Relaxed structures from a DFT study of an O vacancy near the interface of SiO2 on the polar faces of 4H-SiC

They can include metastable forms and reference structures, such as a clean host or a free molecule. Learned potentials proposed many of the starting structures, and made any amorphous part.

A periodic cell (C91H8O62Si120, charge -2), relaxed in r2SCAN:
281
Lattice="11.0972 0 0 -0.4268 11.089 0 -0.8096 0.6209 25.9901" pbc="T T T"
C 4.056 4.641 0.488
C 4.936 1.638 0.636
C 3.166 7.64 0.619
C 7.957 1.057 0.742
C 0.972 5.309 0.73
C 6.156 6.869 0.694
C 8.271 9.043 0.689
C 10.848 0.124 0.752
C 1.889 2.394 0.756
C 10.01 3.065 0.774
C 7.029 3.903 0.773
C 9.181 6.077 0.805
C 0.181 8.3 0.798
C 5.303 9.826 0.778
C 2.314 10.575 0.752
Si 3.632 2.905 1.235
Si 2.76 5.863 1.172
Si 5.728 5.135 1.299
Si 7.851 7.334 1.349
Si 4.876 8.093 1.337
Si 1.892 8.833 1.34
Si 7.032 10.332 1.282
Si 1.455 0.677 1.384
Si 6.586 2.192 1.354
Si 0.603 3.582 1.389
Si 8.734 4.329 1.382
Si -0.23 6.598 1.436
Si 9.979 9.512 1.375
Si 4.031 11.055 1.36
Si 9.638 1.377 1.498
C 2.752 5.848 3.123
C 6.588 2.159 3.236
C 3.615 2.904 3.166
C 5.724 5.119 3.198
C 7.873 7.327 3.232
C 4.874 8.082 3.216
C 1.903 8.811 3.229
C 7.032 10.315 3.195
C 4.034 11.046 3.239
C 1.467 0.672 3.263
C 9.597 1.399 3.331
C 0.614 3.616 3.262
C 8.733 4.363 3.258
C -0.226 6.583 3.286
C 9.996 9.534 3.259
Si 5.306 3.392 3.84
Si 2.334 4.13 3.826
Si 4.446 6.349 3.822
Si 6.586 8.578 3.838
Si 6.172 0.432 3.867
Si 3.18 1.183 3.861
Si 0.207 1.9 3.916
Si 8.293 2.634 3.895
Si 10.445 4.85 3.892
Si 7.434 5.601 3.856
Si 1.496 7.073 3.854
Si 9.578 7.812 3.886
Si 3.606 9.313 3.868
Si 0.617 10.032 3.882
Si 8.719 10.763 3.901
C 2.341 4.119 5.74
C 7.439 5.594 5.75
C 4.45 6.339 5.734
C 6.587 8.562 5.743
C 6.165 0.414 5.762
C 3.182 1.165 5.768
C 0.196 1.892 5.799
C 8.293 2.631 5.777
C 5.309 3.376 5.75
C 10.438 4.847 5.773
C 1.489 7.07 5.75
C 9.58 7.805 5.773
C 3.603 9.298 5.764
C 0.617 10.024 5.781
C 8.719 10.752 5.786
Si 1.48 0.666 6.414
Si 9.573 1.395 6.398
Si 6.584 2.136 6.391
Si 3.61 2.888 6.395
Si 0.637 3.627 6.388
Si 8.723 4.36 6.379
Si 5.728 5.109 6.369
Si 2.757 5.842 6.387
Si -0.219 6.577 6.378
Si 7.861 7.327 6.372
Si 4.881 8.066 6.381
Si 1.906 8.796 6.396
Si 10.005 9.531 6.406
Si 7.01 10.279 6.408
Si 4.035 11.021 6.4
C 1.481 0.678 8.309
C 9.574 1.402 8.277
C 6.58 2.136 8.282
C 3.615 2.895 8.302
C 0.642 3.636 8.27
C 8.727 4.367 8.262
C 5.729 5.121 8.259
C 2.76 5.851 8.291
C -0.215 6.594 8.258
C 7.862 7.344 8.255
C 4.887 8.078 8.283
C 1.908 8.809 8.294
C 10.007 9.547 8.296
C 7.012 10.291 8.307
C 4.036 11.032 8.305
Si 9.161 6.123 8.845
Si 7.872 0.93 8.943
Si 1.911 2.412 8.937
Si 10.036 3.121 8.868
Si 6.992 3.867 8.864
Si 4.036 4.62 8.931
Si 1.052 5.357 8.917
Si 6.164 6.844 8.904
Si 3.189 7.578 8.928
Si 0.198 8.317 8.915
Si 8.293 9.062 8.926
Si 5.309 9.8 8.946
Si 2.336 10.537 8.941
Si -0.663 11.278 8.924
Si 4.883 1.661 8.966
C 10.048 3.119 10.732
C 6.988 3.866 10.722
C 9.161 6.136 10.698
C 1.913 2.43 10.845
C 4.04 4.63 10.839
C 1.053 5.362 10.829
C 6.169 6.851 10.805
C 3.195 7.59 10.839
C 0.198 8.319 10.805
C 8.291 9.076 10.828
C 2.34 10.548 10.841
C -0.664 11.294 10.816
C 7.877 0.947 10.867
C 4.886 1.667 10.9
C 5.311 9.81 10.863
Si 8.731 4.374 11.14
Si 1.476 0.697 11.431
Si 5.774 5.109 11.415
Si -0.259 6.582 11.408
Si 7.886 7.321 11.41
Si 1.9 8.821 11.436
Si 10.015 9.564 11.414
Si 9.595 1.449 11.48
Si 6.6 2.185 11.508
Si 3.609 2.92 11.519
Si 0.602 3.636 11.472
Si 2.765 5.861 11.462
Si 4.906 8.079 11.485
Si 7.014 10.308 11.498
Si 4.037 11.027 11.535
C 8.738 4.347 12.869
C 1.481 0.69 13.292
C 5.817 5.103 13.299
C -0.28 6.547 13.303
C 7.908 7.286 13.305
C 1.884 8.809 13.316
C 10.022 9.577 13.287
C 0.566 3.639 13.425
C 2.78 5.871 13.371
C 4.922 8.074 13.431
C 7.018 10.301 13.411
C 9.587 1.47 13.459
C 6.62 2.196 13.467
C 3.582 2.937 13.484
C 4.039 11.003 13.503
Si 7.64 5.46 13.836
Si 9.608 7.827 13.845
Si 10.205 4.814 13.883
Si 4.546 6.32 13.925
Si 1.419 7.083 13.905
Si 0.622 10.058 13.902
Si 3.158 1.169 13.989
Si 0.225 1.89 14.001
Si 8.36 2.891 13.95
Si 5.344 3.442 13.981
Si 2.248 4.204 14.046
Si 6.673 8.533 13.992
Si 8.738 10.797 13.962
Si 3.559 9.23 14.06
Si 6.188 0.463 14.186
C 8.738 4.439 15.191
H 1.25 7.149 15.35
O 9.577 7.946 15.484
O 2.944 1.06 15.626
O 5.485 3.666 15.625
O 4.746 6.207 15.565
O 7.026 8.54 15.631
O 0.677 10.22 15.556
O 8.761 10.523 15.599
O 0.417 1.669 15.675
O 2.016 4.458 15.675
O 3.323 8.951 15.684
Si 8.529 9.002 16.138
Si 1.52 0.559 16.235
H 8.726 4.493 16.275
Si 5.173 4.972 16.525
Si 6.197 0.692 16.77
O 7.459 1.669 17.139
H 10.382 1.699 17.053
Si 2.385 5.128 17.102
O 2.366 6.743 17.107
Si 3.045 8.217 17.113
O 3.883 4.634 17.445
O 4.911 1.415 17.531
O 5.978 10.327 17.535
O 6.276 5.366 17.637
O 8.831 8.951 17.704
O 4.5 8.084 17.794
O 1.213 11.505 17.84
O 9.991 1.497 17.917
O 2.074 9.092 18.068
Si 8.542 2.076 18.275
O 1.491 4.551 18.323
O 8.635 3.706 18.423
Si 5.582 9.058 18.479
O 8.934 6.426 18.627
Si 4.615 2.171 18.942
Si 8.409 7.945 18.889
O 6.798 8.087 18.932
Si 1.473 10.316 18.935
O 3.064 2.597 19.162
O 5.583 3.418 19.213
Si 5.908 4.998 19.211
Si 8.702 5.005 19.393
Si 1.932 3.65 19.612
O 0.064 9.998 19.649
O 8.105 1.388 19.683
H 4.843 5.819 19.776
O 4.93 9.61 19.84
O 5.009 1.147 20.118
O 7.252 5.177 20.102
O 2.529 10.652 20.139
O 0.603 2.895 20.16
O 9.07 8.491 20.248
O 9.853 4.773 20.496
Si 4.102 10.775 20.566
Si 10.075 9.636 20.791
O 2.455 4.6 20.851
Si 8.635 1.123 21.187
Si -0.483 3.524 21.204
O 9.184 10.912 21.237
O 9.537 2.407 21.617
O 1.059 6.659 21.729
Si 1.654 5.2 22.143
O -0.235 8.993 22.053
O 4.545 10.688 22.119
O 7.333 0.95 22.151
O 0.402 4.17 22.421
Si 0.213 7.609 22.742
Si 5.617 11.526 23.022
O 9.983 6.772 23.186
O 2.52 5.448 23.484
O 5.192 1.549 23.791
O 1.174 7.905 24.012
O 8.836 4.468 24.087
O 4.157 3.704 24.22
O 6.16 10.648 24.246
O 9.739 2.041 24.292
O 5.055 6.014 24.285
O 3.942 8.221 24.263
O 6.674 8.252 24.274
O 2.366 10.132 24.314
O 8.703 10.391 24.317
O -0.006 11.267 24.322
O 2.616 1.605 24.356
Si 9.594 5.879 24.475
Si 3.676 5.169 24.605
Si 4.08 2.206 24.749
Si 5.313 7.527 24.824
Si 2.442 8.581 24.767
Si 7.311 9.683 24.829
Si 1.493 11.34 24.906
Si 9.624 11.643 24.885
Si 8.785 3.133 25.046
O 7.428 2.16 25.321
O -0.088 5.678 25.282
O 8.557 6.783 25.341
H 0.996 3.03 25.651
H 6.25 4.507 25.669
H -0.651 8.873 25.693
H 4.465 10.462 25.676

A periodic cell (C91H8O62Si120, charge -1, net moment 1 μB), relaxed in r2SCAN:
281
Lattice="11.0972 0 0 -0.4268 11.089 0 -0.8096 0.6209 25.9901" pbc="T T T"
C 4.055 4.636 0.493
C 4.934 1.635 0.641
C 3.165 7.634 0.62
C 7.956 1.05 0.741
C 0.969 5.305 0.729
C 6.153 6.866 0.696
C 8.269 9.038 0.69
C 10.847 0.121 0.754
C 1.886 2.389 0.758
C 10.009 3.059 0.778
C 7.029 3.898 0.776
C 9.181 6.074 0.807
C 0.18 8.296 0.799
C 5.302 9.822 0.779
C 2.314 10.569 0.754
Si 3.628 2.901 1.233
Si 2.755 5.858 1.169
Si 5.73 5.133 1.295
Si 7.85 7.33 1.347
Si 4.874 8.09 1.333
Si 1.891 8.827 1.34
Si 7.03 10.328 1.277
Si 1.454 0.67 1.381
Si 6.589 2.185 1.353
Si 0.602 3.58 1.387
Si 8.734 4.325 1.385
Si -0.23 6.593 1.435
Si 9.978 9.508 1.373
Si 4.031 11.05 1.361
Si 9.634 1.373 1.497
C 2.751 5.848 3.125
C 6.59 2.157 3.238
C 3.617 2.903 3.165
C 5.725 5.118 3.197
C 7.873 7.326 3.232
C 4.875 8.08 3.217
C 1.903 8.811 3.23
C 7.032 10.316 3.194
C 4.033 11.043 3.241
C 1.466 0.672 3.263
C 9.598 1.396 3.332
C 0.615 3.615 3.264
C 8.733 4.362 3.261
C -0.225 6.58 3.288
C 9.996 9.53 3.258
Si 5.307 3.392 3.843
Si 2.336 4.13 3.824
Si 4.447 6.348 3.823
Si 6.587 8.578 3.838
Si 6.171 0.433 3.866
Si 3.181 1.183 3.86
Si 0.207 1.9 3.919
Si 8.294 2.636 3.895
Si 10.444 4.85 3.893
Si 7.435 5.601 3.856
Si 1.496 7.075 3.853
Si 9.579 7.811 3.887
Si 3.605 9.313 3.868
Si 0.617 10.032 3.882
Si 8.721 10.76 3.901
C 2.343 4.127 5.74
C 4.453 6.346 5.734
C 6.589 8.569 5.743
C 6.168 0.421 5.762
C 3.183 1.173 5.768
C 0.198 1.898 5.801
C 8.295 2.636 5.778
C 5.312 3.383 5.751
C 10.44 4.853 5.775
C 7.441 5.6 5.751
C 1.492 7.077 5.751
C 9.582 7.811 5.774
C 3.606 9.306 5.766
C 0.619 10.031 5.781
C 8.721 10.758 5.786
Si 1.481 0.672 6.413
Si 9.575 1.4 6.397
Si 6.585 2.142 6.39
Si 3.612 2.895 6.395
Si 0.639 3.632 6.388
Si 8.725 4.366 6.38
Si 5.729 5.115 6.369
Si 2.76 5.848 6.388
Si -0.217 6.583 6.377
Si 7.863 7.333 6.372
Si 4.883 8.073 6.381
Si 1.907 8.803 6.397
Si 10.007 9.537 6.407
Si 7.012 10.284 6.407
Si 4.036 11.029 6.401
C 1.482 0.68 8.308
C 9.575 1.403 8.275
C 6.581 2.137 8.28
C 3.616 2.896 8.301
C 0.644 3.638 8.269
C 8.729 4.368 8.263
C 5.729 5.122 8.258
C 2.761 5.853 8.29
C -0.213 6.595 8.257
C 7.863 7.346 8.253
C 4.888 8.079 8.282
C 1.909 8.811 8.294
C 10.009 9.548 8.296
C 7.013 10.293 8.306
C 4.037 11.033 8.305
Si 9.162 6.125 8.842
Si 7.873 0.93 8.941
Si 1.912 2.413 8.937
Si 10.038 3.12 8.866
Si 6.992 3.868 8.862
Si 4.036 4.621 8.931
Si 1.053 5.358 8.917
Si 6.164 6.844 8.903
Si 3.19 7.579 8.928
Si 0.199 8.316 8.914
Si 8.293 9.062 8.925
Si 5.31 9.8 8.945
Si 2.337 10.538 8.94
Si -0.663 11.279 8.924
Si 4.885 1.663 8.965
C 10.05 3.114 10.73
C 6.986 3.861 10.719
C 9.161 6.135 10.693
C 1.912 2.427 10.846
C 4.04 4.627 10.839
C 1.053 5.359 10.828
C 6.168 6.848 10.803
C 3.195 7.587 10.837
C 0.197 8.316 10.805
C 8.291 9.071 10.828
C 2.341 10.546 10.839
C -0.664 11.292 10.817
C 7.878 0.942 10.864
C 4.886 1.666 10.903
C 5.312 9.807 10.861
Si 8.732 4.371 11.131
Si 1.476 0.695 11.431
Si 5.773 5.109 11.412
Si -0.257 6.579 11.406
Si 7.885 7.318 11.408
Si 1.9 8.818 11.436
Si 10.015 9.562 11.414
Si 9.592 1.445 11.479
Si 6.605 2.178 11.508
Si 3.606 2.919 11.52
Si 0.603 3.637 11.47
Si 2.765 5.86 11.464
Si 4.905 8.078 11.484
Si 7.014 10.306 11.497
Si 4.038 11.022 11.537
C 8.739 4.35 12.858
C 1.48 0.694 13.29
C 5.817 5.104 13.294
C -0.28 6.548 13.303
C 7.908 7.286 13.302
C 1.883 8.812 13.313
C 10.022 9.577 13.285
C 0.566 3.641 13.424
C 2.781 5.873 13.371
C 4.923 8.075 13.428
C 7.017 10.303 13.408
C 9.586 1.47 13.459
C 6.622 2.197 13.467
C 3.584 2.938 13.485
C 4.036 11.004 13.5
Si 7.641 5.46 13.828
Si 8.362 2.899 13.937
Si 10.203 4.814 13.875
Si 4.548 6.322 13.928
Si 1.42 7.086 13.905
Si 9.607 7.828 13.851
Si 0.622 10.06 13.903
Si 3.158 1.17 13.994
Si 0.225 1.892 14.007
Si 5.345 3.445 13.99
Si 2.248 4.207 14.05
Si 6.673 8.534 13.994
Si 8.739 10.794 13.962
Si 3.557 9.23 14.061
Si 6.183 0.463 14.187
C 8.737 4.441 15.181
H 1.249 7.155 15.349
O 9.574 7.949 15.485
O 2.943 1.062 15.627
O 5.492 3.672 15.626
O 4.757 6.21 15.562
O 7.026 8.54 15.627
O 0.675 10.224 15.554
O 8.757 10.525 15.596
O 0.418 1.672 15.676
O 2.003 4.466 15.672
O 3.324 8.951 15.68
Si 8.526 9.005 16.143
Si 1.519 0.56 16.241
H 8.723 4.492 16.265
Si 5.174 4.977 16.531
Si 6.199 0.694 16.777
O 7.466 1.67 17.127
H 10.388 1.711 17.065
Si 2.379 5.132 17.104
O 2.366 6.746 17.098
Si 3.045 8.22 17.115
O 3.878 4.633 17.436
O 4.915 1.417 17.533
O 5.98 10.325 17.528
O 6.274 5.372 17.641
O 8.83 8.955 17.706
O 4.5 8.088 17.793
O 1.211 11.508 17.842
O 9.991 1.496 17.922
O 2.071 9.096 18.063
Si 8.542 2.079 18.275
O 1.488 4.554 18.325
O 8.635 3.709 18.414
Si 5.583 9.06 18.48
O 8.934 6.428 18.622
Si 4.615 2.174 18.946
Si 8.408 7.944 18.891
O 6.798 8.087 18.93
Si 1.471 10.317 18.938
O 3.063 2.601 19.158
O 5.583 3.421 19.21
Si 5.909 5.001 19.217
Si 8.704 5.006 19.39
Si 1.931 3.651 19.613
O 8.098 1.392 19.681
O 0.062 9.997 19.651
H 4.842 5.82 19.78
O 4.933 9.617 19.838
O 5.006 1.152 20.123
O 7.256 5.177 20.104
O 2.529 10.652 20.139
O 0.604 2.893 20.161
O 9.07 8.489 20.25
O 9.855 4.772 20.491
Si 4.101 10.777 20.566
Si 10.072 9.637 20.792
O 2.454 4.6 20.853
Si 8.633 1.124 21.184
Si -0.484 3.524 21.202
O 9.18 10.913 21.236
O 9.534 2.408 21.618
O 1.059 6.661 21.733
Si 1.651 5.2 22.142
O -0.239 8.995 22.057
O 4.543 10.688 22.121
O 7.333 0.95 22.154
O 0.398 4.171 22.422
Si 0.209 7.609 22.741
Si 5.618 11.522 23.02
O 9.98 6.77 23.188
O 2.517 5.446 23.488
O 5.196 1.543 23.8
O 1.167 7.903 24.018
O 8.828 4.465 24.094
O 4.157 3.7 24.228
O 6.16 10.642 24.247
O 9.743 2.039 24.295
O 5.057 6.007 24.292
O 3.94 8.212 24.265
O 6.676 8.245 24.279
O 2.37 10.127 24.321
O 8.704 10.385 24.323
O -0.006 11.26 24.325
O 2.616 1.601 24.364
Si 9.592 5.876 24.473
Si 3.674 5.166 24.601
Si 4.082 2.201 24.748
Si 5.313 7.521 24.822
Si 2.44 8.574 24.763
Si 7.31 9.678 24.826
Si 1.493 11.335 24.904
Si 9.624 11.639 24.882
Si 8.786 3.128 25.045
O 7.432 2.15 25.325
O -0.091 5.67 25.285
O 8.557 6.777 25.346
H 0.993 3.023 25.653
H 6.249 4.503 25.671
H -0.65 8.869 25.694
H 4.464 10.457 25.676

A periodic cell (C91H8O62Si120, charge +2), relaxed in r2SCAN:
281
Lattice="11.0972 0 0 -0.4268 11.089 0 -0.8096 0.6209 25.9901" pbc="T T T"
C 4.06 4.627 0.505
C 3.175 7.615 0.624
C 7.963 1.026 0.727
C 4.92 1.634 0.658
C 0.975 5.291 0.724
C 6.157 6.851 0.695
C 8.266 9.022 0.674
C 2.319 10.545 0.749
C 10.851 0.1 0.757
C 1.886 2.371 0.755
C 10.015 3.042 0.782
C 7.035 3.878 0.768
C 9.183 6.056 0.81
C 0.181 8.277 0.793
C 5.306 9.809 0.771
Si 3.619 2.893 1.24
Si 2.755 5.845 1.168
Si 6.597 2.165 1.336
Si 5.74 5.118 1.288
Si 7.853 7.312 1.337
Si 4.88 8.076 1.325
Si 1.895 8.805 1.334
Si 7.034 10.311 1.266
Si 1.461 0.649 1.37
Si 0.607 3.569 1.379
Si 8.738 4.307 1.384
Si -0.225 6.574 1.428
Si 9.979 9.487 1.361
Si 4.032 11.032 1.355
Si 9.633 1.353 1.489
C 2.752 5.832 3.123
C 6.597 2.138 3.227
C 3.619 2.889 3.164
C 5.73 5.099 3.19
C 7.877 7.309 3.224
C 4.88 8.061 3.211
C 1.905 8.792 3.225
C 9.998 9.508 3.248
C 7.035 10.299 3.186
C 4.035 11.023 3.235
C 1.47 0.655 3.252
C 9.604 1.376 3.325
C 0.62 3.598 3.259
C 8.736 4.344 3.258
C -0.22 6.56 3.283
Si 6.172 0.416 3.849
Si 3.185 1.166 3.847
Si 5.312 3.374 3.832
Si 2.341 4.115 3.816
Si 7.44 5.583 3.843
Si 4.45 6.329 3.814
Si 1.497 7.06 3.843
Si 6.593 8.558 3.826
Si 0.213 1.883 3.91
Si 8.3 2.62 3.88
Si 10.446 4.832 3.883
Si 9.582 7.791 3.877
Si 3.607 9.294 3.855
Si 0.619 10.013 3.867
Si 8.728 10.738 3.887
C 6.172 0.404 5.749
C 5.315 3.368 5.739
C 2.345 4.113 5.732
C 7.444 5.583 5.741
C 4.456 6.33 5.725
C 1.495 7.061 5.745
C 6.592 8.551 5.732
C 3.186 1.159 5.756
C 0.204 1.884 5.79
C 8.299 2.619 5.766
C 10.444 4.837 5.767
C 9.586 7.794 5.765
C 3.609 9.29 5.755
C 0.623 10.016 5.768
C 8.726 10.741 5.773
Si 1.484 0.654 6.392
Si 9.582 1.382 6.373
Si 6.588 2.126 6.364
Si 3.614 2.881 6.374
Si 0.641 3.616 6.372
Si 8.729 4.349 6.363
Si 5.732 5.098 6.351
Si 2.764 5.832 6.373
Si -0.215 6.566 6.362
Si 7.867 7.313 6.352
Si 4.886 8.053 6.359
Si 1.909 8.785 6.379
Si 10.013 9.517 6.387
Si 7.018 10.264 6.381
Si 4.038 11.012 6.376
C 5.729 5.099 8.245
C -0.211 6.57 8.247
C 7.864 7.318 8.238
C 1.483 0.657 8.292
C 9.581 1.379 8.254
C 6.584 2.116 8.259
C 3.616 2.874 8.284
C 0.646 3.616 8.258
C 8.732 4.346 8.251
C 2.762 5.83 8.28
C 4.888 8.049 8.265
C 1.91 8.785 8.281
C 10.015 9.522 8.281
C 7.017 10.266 8.285
C 4.037 11.007 8.286
Si 10.041 3.096 8.841
Si 6.996 3.849 8.828
Si 9.165 6.102 8.823
Si 7.879 0.906 8.893
Si 4.884 1.64 8.919
Si 1.911 2.389 8.915
Si 4.035 4.597 8.911
Si 1.054 5.335 8.903
Si 6.167 6.818 8.883
Si 3.19 7.552 8.91
Si 0.201 8.288 8.896
Si 8.302 9.03 8.888
Si 5.31 9.767 8.903
Si 2.334 10.509 8.905
Si -0.661 11.253 8.898
C 10.051 3.084 10.71
C 6.987 3.842 10.696
C 9.163 6.107 10.681
C 7.882 0.908 10.822
C 1.91 2.397 10.831
C 4.039 4.596 10.83
C 1.052 5.332 10.821
C 6.167 6.816 10.793
C 3.194 7.554 10.828
C 0.199 8.283 10.797
C 8.305 9.024 10.798
C 5.312 9.765 10.829
C 2.329 10.509 10.815
C -0.664 11.26 10.799
C 4.883 1.637 10.873
Si 8.739 4.344 11.106
Si 1.472 0.666 11.406
Si 9.596 1.416 11.438
Si 6.611 2.156 11.404
Si 0.605 3.613 11.446
Si 5.766 5.083 11.396
Si -0.256 6.55 11.398
Si 7.883 7.28 11.392
Si 1.9 8.78 11.425
Si 10.022 9.53 11.394
Si 7.033 10.255 11.389
Si 4.023 10.982 11.44
Si 3.597 2.893 11.495
Si 2.761 5.829 11.454
Si 4.899 8.037 11.465
C 8.737 4.327 12.835
C 1.481 0.662 13.268
C 5.814 5.064 13.289
C -0.288 6.524 13.31
C 7.899 7.256 13.301
C 1.882 8.783 13.311
C 10.018 9.545 13.27
C 7.04 10.248 13.327
C 9.588 1.442 13.422
C 6.627 2.166 13.431
C 0.563 3.616 13.404
C 2.777 5.843 13.368
C 4.916 8.032 13.426
C 3.582 2.907 13.471
C 4.028 10.962 13.472
Si 6.193 0.405 13.661
Si 7.636 5.421 13.815
Si 8.385 2.87 13.895
Si 10.2 4.784 13.857
Si 4.539 6.273 13.941
Si 1.416 7.055 13.907
Si 9.595 7.804 13.862
Si 0.617 10.03 13.891
Si 8.756 10.776 13.927
Si 3.149 1.15 13.975
Si 0.228 1.869 13.978
Si 5.331 3.41 13.983
Si 2.238 4.181 14.04
Si 6.654 8.488 13.977
Si 3.551 9.166 14.067
C 8.728 4.387 15.166
H 1.258 7.132 15.355
O 9.526 7.951 15.496
O 0.648 10.2 15.541
O 2.94 1.001 15.601
O 0.415 1.665 15.643
O 5.516 3.621 15.612
O 4.731 6.132 15.587
O 6.97 8.586 15.612
O 8.714 10.533 15.558
O 1.98 4.444 15.665
O 3.33 8.896 15.692
Si 8.481 9.022 16.133
Si 1.497 0.541 16.21
H 8.714 4.426 16.252
Si 5.147 4.888 16.546
H 10.337 1.836 16.995
Si 2.35 5.082 17.108
O 2.37 6.698 17.134
Si 3.015 8.188 17.135
O 3.837 4.495 17.443
O 4.72 1.736 17.524
O 7.271 1.702 17.601
O 6.214 5.257 17.699
O 8.738 9.006 17.704
O 1.611 0.434 17.812
O 9.927 1.551 17.825
O 5.745 10.357 17.798
O 4.457 8.039 17.859
Si 5.999 0.84 18.021
O 2.067 9.106 18.079
O 1.451 4.51 18.324
Si 8.604 2.169 18.451
O 8.684 3.787 18.571
O 8.932 6.514 18.735
Si 5.492 8.95 18.654
Si 8.403 8.034 18.948
Si 1.471 10.36 18.92
Si 4.386 2.422 18.973
O 6.779 8.071 19.005
Si 5.832 5.105 19.304
O 2.877 2.543 19.415
O 5.345 3.557 19.527
Si 8.672 5.112 19.526
O 5.273 1.004 19.645
Si 1.779 3.72 19.707
O 0.114 10.072 19.723
O 8.265 1.425 19.843
H 4.801 6.03 19.756
O 2.603 10.816 20.031
O 4.874 9.463 20.055
O 0.428 3.028 20.239
O 7.187 5.252 20.163
O 9.031 8.691 20.265
Si 4.133 10.796 20.531
O 9.761 4.929 20.691
O 2.391 4.68 20.873
Si -0.987 9.737 20.87
Si 8.73 1.21 21.375
Si -0.557 3.679 21.371
O 9.317 11.041 21.408
O 1.049 6.738 21.747
O 9.492 2.559 21.812
O 4.502 11.077 22.043
O -0.239 9.033 22.105
O 7.375 1.031 22.246
Si 1.652 5.301 22.196
O 0.41 4.278 22.533
Si 0.189 7.644 22.785
Si 5.646 11.635 23.087
O 9.964 6.79 23.204
O 2.553 5.568 23.5
O 5.268 1.611 23.945
O 8.851 4.445 24.09
O 1.14 7.913 24.065
O 4.032 3.692 24.2
O 6.109 10.564 24.173
O 9.81 2.031 24.32
O 5.09 5.963 24.315
O 3.945 8.161 24.256
O 6.691 8.21 24.277
O 2.405 10.1 24.317
O 8.673 10.404 24.312
O -0.002 11.195 24.331
O 2.627 1.552 24.353
Si 9.597 5.866 24.477
Si 3.674 5.178 24.615
Si 4.045 2.216 24.783
Si 5.329 7.489 24.82
Si 2.454 8.547 24.769
Si 7.296 9.66 24.805
Si 1.502 11.291 24.897
Si 9.638 11.616 24.888
Si 8.825 3.11 25.046
O 7.492 2.095 25.316
O -0.083 5.656 25.282
O 8.551 6.746 25.353
H 0.998 3.007 25.65
H 6.262 4.49 25.663
H -0.645 8.847 25.688
H 4.464 10.44 25.668
